Relaxed structures: I4/mmm In(001) on Pm-3m NbIr3(110)

6 cells of In(001) on 3 of NbIr3(110), with [100] along [1-11]; the film is strained by +1.8% and −4.0% in the plane and +2.7% along its normal. The learned potential PET-MAD placed the film on the substrate, for up to three pairs of terminations. DFT then relaxed up to 6 Å on each side of the interface, with the rest of the substrate held and the rest of the film rigid, and the same atoms of each slab alone.

The interface (In30Ir45Nb15), relaxed in r2SCAN+rVV10:
90
Lattice="3.8878 5.4981 0 -7.7755 5.4981 0 0 0 38.4" pbc="T T F"
Nb -3.886 2.751 7.327
Nb 0.002 2.751 7.327
Ir -3.887 5.492 7.34
Ir 0.001 5.492 7.34
Nb -3.886 8.249 7.327
Ir -3.887 10.99 7.34
Ir -1.944 1.382 8.489
Ir -1.944 4.11 8.488
Ir 1.944 4.11 8.488
Ir -5.832 6.88 8.489
Ir -1.944 6.88 8.489
Ir -1.944 9.608 8.488
Nb 0 0 9.942
Ir -0.001 2.746 9.921
Nb -3.888 5.498 9.942
Nb 0 5.498 9.942
Ir -3.889 8.244 9.921
Ir -0.001 8.244 9.921
Ir -1.944 1.375 11.313
Ir -1.943 4.119 11.316
Ir 1.945 4.119 11.316
Ir -5.831 6.873 11.313
Ir -1.944 6.873 11.313
Ir -1.943 9.617 11.316
Ir 0 0 12.691
Nb -3.888 2.749 12.691
Nb 0 2.749 12.691
Ir -3.888 5.498 12.691
Ir 0 5.498 12.691
Nb -3.888 8.247 12.691
Ir -1.944 1.375 14.066
Ir -5.832 4.124 14.066
Ir -1.944 4.124 14.066
Ir 1.944 4.124 14.066
Ir -5.832 6.873 14.066
Ir -1.944 6.873 14.066
Ir -3.888 2.749 15.442
Ir 0.002 2.749 15.444
Ir -3.89 8.247 15.444
Nb 0 0 15.466
Nb -3.888 5.498 15.466
Nb 0 5.499 15.466
Ir -1.942 1.377 16.782
Ir -1.945 4.119 16.777
Ir 1.943 4.121 16.783
Ir -5.83 6.876 16.783
Ir -1.943 6.878 16.777
Ir -1.946 9.62 16.782
Ir 0 0.001 18.136
Ir -3.888 5.499 18.132
Ir 0 5.499 18.132
Nb -3.888 2.75 18.26
Nb -0.002 2.749 18.267
Nb -3.885 8.249 18.267
Ir -5.822 4.131 19.52
Ir -1.938 4.138 19.509
Ir 1.941 4.128 19.521
Ir -5.828 6.87 19.521
Ir -1.95 6.861 19.509
Ir 1.934 6.867 19.52
In 0 0.001 20.999
In -3.878 5.493 21.026
In -0.009 5.506 21.026
In -1.915 2.758 21.793
In -5.822 8.248 21.826
In -1.956 8.242 21.794
In 2.037 5.345 23.666
In -5.935 5.656 23.658
In -3.169 4.371 23.996
In -0.746 6.601 23.997
In -0.151 2.567 24.147
In -3.734 8.432 24.148
In -0.648 4.579 26.422
In -3.24 6.412 26.422
In 1.295 7.328 26.422
In -5.832 8.245 26.422
In -1.296 9.161 26.422
In -3.888 10.994 26.422
In -0.326 2.283 28.806
In -2.918 4.115 28.806
In 1.618 5.032 28.806
In -5.51 5.948 28.806
In -0.974 6.864 28.806
In -3.566 8.697 28.806
In -0.65 4.577 31.205
In -3.242 6.409 31.205
In 1.294 7.326 31.205
In -5.834 8.242 31.205
In -1.298 9.158 31.205
In -3.89 10.991 31.205

The strained slab of I4/mmm In(001) alone (In30), relaxed in r2SCAN+rVV10:
30
Lattice="3.8878 5.4981 0 -7.7755 5.4981 0 0 0 23.04" pbc="T T F"
In 1.935 2.753 6.535
In -0.657 4.585 6.535
In 3.878 5.502 6.535
In -3.249 6.418 6.535
In 1.287 7.335 6.535
In -1.305 9.167 6.535
In -0.333 2.294 8.971
In -2.925 4.127 8.971
In 1.611 5.043 8.971
In -5.517 5.96 8.971
In -0.981 6.876 8.971
In -3.573 8.709 8.971
In -0.005 0.004 11.52
In -2.597 1.837 11.52
In 1.939 2.753 11.52
In -5.189 3.67 11.52
In -0.653 4.586 11.52
In -3.245 6.419 11.52
In -0.331 2.289 13.903
In -2.923 4.122 13.903
In 1.613 5.038 13.903
In -5.514 5.955 13.903
In -0.979 6.871 13.903
In -3.571 8.704 13.903
In 1.937 2.751 16.302
In -0.655 4.583 16.302
In 3.881 5.5 16.302
In -3.247 6.416 16.302
In 1.289 7.333 16.302
In -1.303 9.165 16.302

The interface (In30Ir45Nb15), relaxed in r2SCAN+rVV10:
90
Lattice="3.8878 5.4981 0 -7.7755 5.4981 0 0 0 38.4" pbc="T T F"
Ir -5.828 4.139 7.368
Ir -1.94 4.139 7.368
Ir 1.948 4.139 7.368
Ir -5.83 6.86 7.369
Ir -1.942 6.86 7.369
Ir 1.946 6.86 7.369
Nb 0.002 0.004 8.525
Nb -3.886 5.502 8.525
Nb 0.002 5.502 8.525
Ir -3.885 2.75 8.648
Ir 0.003 2.75 8.648
Ir -3.885 8.248 8.648
Ir -5.833 4.126 10.001
Ir -1.945 4.126 10.001
Ir 1.943 4.126 10.001
Ir -5.83 6.866 10
Ir -1.943 6.866 10
Ir 1.945 6.866 10
Nb -3.887 2.751 11.335
Nb 0.001 2.751 11.335
Nb -3.887 8.249 11.335
Ir 0 0.001 11.37
Ir -3.888 5.499 11.37
Ir 0 5.499 11.37
Ir -1.944 1.375 12.732
Ir -5.832 4.124 12.732
Ir -1.944 4.124 12.732
Ir 1.944 4.124 12.732
Ir -5.832 6.873 12.732
Ir -1.944 6.873 12.732
Nb 0 0 14.106
Ir -3.888 2.749 14.106
Ir 0 2.749 14.106
Nb -3.888 5.498 14.106
Nb 0 5.498 14.106
Ir -3.888 8.247 14.106
Ir -1.943 1.378 15.491
Ir -1.945 4.12 15.49
Ir 1.942 4.12 15.491
Ir -5.832 6.876 15.491
Ir -1.943 6.877 15.491
Ir -1.944 9.618 15.491
Nb -3.887 2.748 16.87
Nb -0.001 2.748 16.871
Ir -3.887 5.497 16.863
Ir 0 5.497 16.86
Ir 3.887 5.498 16.863
Nb -3.889 8.247 16.869
Ir -1.948 1.386 18.249
Ir -1.939 4.108 18.246
Ir 1.945 4.109 18.247
Ir -5.837 6.886 18.242
Ir -1.947 6.887 18.245
Ir -1.939 9.606 18.244
Nb -3.885 5.498 19.477
Nb -0.002 5.5 19.477
Nb -3.889 10.989 19.479
Ir -0.002 2.746 19.664
Ir -3.884 8.245 19.655
Ir -0.005 8.249 19.662
In -5.815 6.891 21.246
In -1.942 1.405 21.265
In -1.958 4.101 21.257
In 1.94 4.087 21.266
In -1.939 6.901 21.282
In -1.953 9.595 21.281
In 3.538 5.091 23.902
In -3.922 5.603 23.875
In 0.561 6.419 24.011
In 1.552 2.352 24.063
In -1.319 3.674 24.133
In -1.97 8.342 24.097
In -0.928 1.54 26.512
In -3.52 3.373 26.512
In 1.016 4.289 26.512
In -6.112 5.205 26.512
In -1.576 6.122 26.512
In -4.168 7.954 26.512
In 1.338 1.992 28.895
In -1.254 3.825 28.895
In 3.282 4.741 28.895
In -3.845 5.658 28.895
In 0.69 6.574 28.895
In -1.902 8.407 28.895
In -0.93 1.537 31.294
In -3.522 3.37 31.294
In 1.014 4.286 31.294
In -6.113 5.203 31.294
In -1.578 6.119 31.294
In -4.17 7.952 31.294
